Relaxed surfaces of YAlBe (P-6m2)

Miller indices refer to the conventional cell with roughly a = 4.1 Å, c = 3.9 Å. A slab's termination, or an adsorbate's site, needn't be the most stable one. Unless it was free, the lattice is the bulk crystal's, which may come from another functional.

A (0001) slab (4 Al, 4 Be and 4 Y atoms), relaxed in PBEsol with the first 6 atoms held:
12
Lattice="4.2464 0 0 -2.1232 3.6775 0 0 0 27.7547" pbc="T T F"
Y 0 0 11.208
Be 2.123 1.226 12.988
Al 0 2.452 12.988
Y 0 0 14.767
Be 2.123 1.226 16.546
Al 0 2.452 16.546
Y 0 0 7.629
Be 2.123 1.226 9.254
Al 0 2.452 9.403
Y 0 0 18.327
Be 2.123 1.226 19.701
Al 0 2.452 19.917

A (10-12) slab (10 Al, 10 Be and 10 Y atoms), relaxed in PBEsol with the first 14 atoms held:
30
Lattice="4.2464 0 0 0 8.1706 0 0 0 30.7825" pbc="T T F"
Y 0 3.1 11.921
Al 0 6.081 12.455
Be 2.123 4.978 12.989
Y 2.123 7.96 13.523
Al 2.123 2.771 14.057
Be 0 1.668 14.59
Y 0 4.649 15.124
Al 0 7.631 15.658
Be 2.123 6.528 16.192
Y 2.123 1.339 16.726
Al 2.123 4.321 17.26
Be 0 3.217 17.794
Y 0 6.199 18.328
Al 0 1.01 18.861
Al 2.123 7.96 7.997
Y 0 1.712 8.679
Be 0 7.073 8.723
Al 0 4.694 9.403
Be 2.123 3.494 9.939
Y 2.123 6.367 10.404
Al 2.123 1.208 10.778
Be 0 0.064 11.176
Be 2.123 0.044 19.721
Y 2.123 2.98 19.821
Al 2.123 5.89 20.438
Be 0 4.806 21.13
Y 0 7.689 21.646
Be 2.123 1.382 21.975
Al 0 2.494 21.956
Y 2.123 4.339 22.973
